Relaxed structures: Im-3m Li(110) on P-62m Pd2Si(11-21)

13 cells of Li(110) on 2 of Pd2Si(11-21), with [3-3-1] along [1-213]; the film is strained by +1.0% and −4.9% in the plane and +1.2% along its normal. The learned potential PET-MAD placed the film on the substrate, for up to three pairs of terminations. DFT then relaxed up to 6 Å on each side of the interface, with the rest of the substrate held and the rest of the film rigid, and the same atoms of each slab alone.

The interface (Li65Pd60Si30), relaxed in r2SCAN+rVV10:
155
Lattice="7.3482 0 0 2.3706 14.504 0 0 0 35.84" pbc="T T F"
Pd 3.293 4.772 6.913
Si 1.781 6.554 6.932
Pd 4.479 12.024 6.913
Si 2.966 13.806 6.932
Pd 0.491 1.673 7.352
Pd 5.068 2.697 7.41
Pd 6.81 7.051 7.351
Pd 1.676 8.925 7.352
Pd 6.253 9.949 7.41
Pd 7.995 14.303 7.351
Si 2.594 2.686 7.845
Si 5.468 5.139 7.849
Si 3.779 9.938 7.845
Si 6.653 12.391 7.849
Pd 2.8 0.049 7.915
Pd 8.032 4.501 7.915
Pd 3.986 7.301 7.915
Pd 9.217 11.753 7.915
Si 6.159 1.412 9.107
Si 7.345 8.664 9.107
Pd 1.56 6.815 9.329
Pd 2.745 14.067 9.329
Pd 3.362 4.684 9.697
Pd 4.548 11.936 9.697
Pd 3.813 1.872 9.774
Pd 6.072 3.798 9.776
Pd 4.999 9.124 9.774
Pd 7.258 11.05 9.776
Pd 1.058 2.214 10.092
Pd 6.182 6.566 10.089
Pd 2.243 9.466 10.092
Pd 7.368 13.818 10.089
Si 0.815 4.803 10.397
Si 3.668 7.224 10.397
Si 2 12.054 10.397
Si 4.853 14.476 10.397
Pd 6.097 1.472 11.583
Si 4.502 3.35 11.554
Pd 7.282 8.724 11.583
Si 5.687 10.602 11.554
Pd 2.167 3.806 12.107
Pd 4.428 5.727 12.107
Pd 1.725 6.617 12.055
Pd 3.353 11.058 12.107
Pd 5.613 12.979 12.107
Pd 2.911 13.868 12.055
Pd 6.728 4.065 12.549
Pd 4.571 8.513 12.547
Pd 7.932 11.337 12.507
Pd 3.394 1.269 12.587
Si 0.831 1.857 12.676
Si 6.536 6.73 12.67
Si 2.019 9.146 12.697
Si 7.71 13.987 12.697
Si 2.801 5.373 13.869
Si 4.014 12.594 13.949
Pd 4.365 3.518 14.049
Pd 5.611 10.743 13.976
Pd 7.359 8.602 14.446
Pd 1.447 0.436 14.525
Pd 6.066 1.294 14.457
Pd 7.822 5.807 14.472
Pd 2.692 7.731 14.522
Pd 9.018 13.023 14.464
Pd 1.576 3.219 14.705
Pd 5.059 6.252 14.768
Pd 2.922 10.495 14.775
Pd 6.176 13.431 14.827
Si 7.794 10.989 15.041
Si 6.497 3.831 15.122
Si 3.591 1.494 15.169
Si 4.869 8.748 15.174
Pd 2.745 5.261 16.264
Si 1.183 7.184 16.439
Si 9.532 14.438 16.454
Pd 3.741 12.5 16.563
Pd 5.93 10.596 16.759
Pd 7.272 2.34 16.874
Pd 4.659 3.366 16.914
Pd 6.288 7.783 16.935
Pd 8.668 9.559 16.867
Pd 4.892 0.526 16.951
Pd 8.138 12.411 17.014
Si 2.224 3.061 17.052
Pd 2.078 0.667 17.223
Pd 7.331 5.135 17.151
Si 5.008 5.766 17.181
Si 3.61 10.112 17.168
Pd 3.455 7.709 17.257
Si 5.885 13.103 17.313
Li 6.633 0.82 18.927
Li 3.056 5.13 18.908
Li 7.205 9.78 18.909
Li 2.212 11.716 18.891
Li 3.824 1.826 19.008
Li 8.01 6.805 19.049
Li 5.929 4.035 19.114
Li 4.944 11.262 19.137
Li 1.086 2.897 19.302
Li 5.161 7.546 19.277
Li 2.646 8.919 19.35
Li 7.199 13.248 19.445
Li 4.197 13.98 19.362
Li 6.302 2.442 21.712
Li 3.674 3.652 21.669
Li 1.002 4.759 21.658
Li 5.76 5.882 21.728
Li 3.061 6.956 21.662
Li 5.138 9.261 21.735
Li 7.259 11.381 21.703
Li 9.335 13.653 21.687
Li 4.265 0.304 21.791
Li 1.624 1.402 21.782
Li 7.803 8.197 21.755
Li 2.574 10.474 21.768
Li 4.671 12.553 21.851
Li 6.661 0.863 24.224
Li 4.017 1.978 24.224
Li 1.373 3.094 24.224
Li 6.077 4.21 24.224
Li 3.434 5.325 24.224
Li 8.138 6.441 24.224
Li 5.494 7.557 24.224
Li 2.85 8.672 24.224
Li 7.554 9.788 24.224
Li 4.911 10.904 24.224
Li 2.267 12.02 24.224
Li 6.971 13.135 24.224
Li 4.327 14.251 24.224
Li 4.307 0.307 26.658
Li 1.663 1.422 26.658
Li 6.368 2.538 26.658
Li 3.724 3.654 26.658
Li 1.08 4.77 26.658
Li 5.784 5.885 26.658
Li 3.14 7.001 26.658
Li 7.845 8.117 26.658
Li 5.201 9.232 26.658
Li 2.557 10.348 26.658
Li 7.261 11.464 26.658
Li 4.617 12.579 26.658
Li 9.322 13.695 26.658
Li 6.655 0.864 29.037
Li 4.011 1.98 29.037
Li 1.367 3.096 29.037
Li 6.072 4.211 29.037
Li 3.428 5.327 29.037
Li 8.132 6.443 29.037
Li 5.488 7.558 29.037
Li 2.845 8.674 29.037
Li 7.549 9.79 29.037
Li 4.905 10.905 29.037
Li 2.261 12.021 29.037
Li 6.965 13.137 29.037
Li 4.322 14.253 29.037

The strained slab of Im-3m Li(110) alone (Li65), relaxed in r2SCAN+rVV10:
65
Lattice="7.3482 0 0 2.3706 14.504 0 0 0 23.04" pbc="T T F"
Li 6.678 0.849 6.71
Li 4.034 1.964 6.71
Li 1.39 3.08 6.71
Li 6.094 4.196 6.71
Li 3.45 5.311 6.71
Li 8.155 6.427 6.71
Li 5.511 7.543 6.71
Li 2.867 8.659 6.71
Li 7.571 9.774 6.71
Li 4.928 10.89 6.71
Li 2.284 12.006 6.71
Li 6.988 13.121 6.71
Li 4.344 14.237 6.71
Li 4.33 0.291 9.087
Li 1.686 1.407 9.087
Li 6.39 2.523 9.087
Li 3.746 3.638 9.087
Li 1.102 4.754 9.087
Li 5.807 5.87 9.087
Li 3.163 6.985 9.087
Li 7.867 8.101 9.087
Li 5.223 9.217 9.087
Li 2.579 10.332 9.087
Li 7.284 11.448 9.087
Li 4.64 12.564 9.087
Li 9.344 13.679 9.087
Li 6.685 0.846 11.517
Li 4.041 1.962 11.517
Li 1.397 3.077 11.517
Li 6.101 4.193 11.517
Li 3.457 5.309 11.517
Li 8.162 6.425 11.517
Li 5.518 7.54 11.517
Li 2.874 8.656 11.517
Li 7.578 9.772 11.517
Li 4.934 10.887 11.517
Li 2.291 12.003 11.517
Li 6.995 13.119 11.517
Li 4.351 14.234 11.517
Li 4.331 0.29 13.951
Li 1.687 1.406 13.951
Li 6.391 2.522 13.951
Li 3.748 3.638 13.951
Li 1.104 4.753 13.951
Li 5.808 5.869 13.951
Li 3.164 6.985 13.951
Li 7.868 8.1 13.951
Li 5.224 9.216 13.951
Li 2.581 10.332 13.951
Li 7.285 11.447 13.951
Li 4.641 12.563 13.951
Li 9.345 13.679 13.951
Li 6.679 0.848 16.33
Li 4.035 1.964 16.33
Li 1.391 3.079 16.33
Li 6.096 4.195 16.33
Li 3.452 5.311 16.33
Li 8.156 6.426 16.33
Li 5.512 7.542 16.33
Li 2.868 8.658 16.33
Li 7.573 9.774 16.33
Li 4.929 10.889 16.33
Li 2.285 12.005 16.33
Li 6.989 13.12 16.33
Li 4.345 14.236 16.33
